Relaxed crystal structures

ZrTiO4 (I41/amd), relaxed in r2SCAN:
{"group": "I4_1/amd", "origin": 2, "cell": {"a": 6.795, "c": 6.398}, "sites": [["Zr", "4a", 0, 0.75, 0.125], ["Ti", "4b", 0, 0.25, 0.375], ["O", "16h", 0, 0.0562, 0.1835]]}
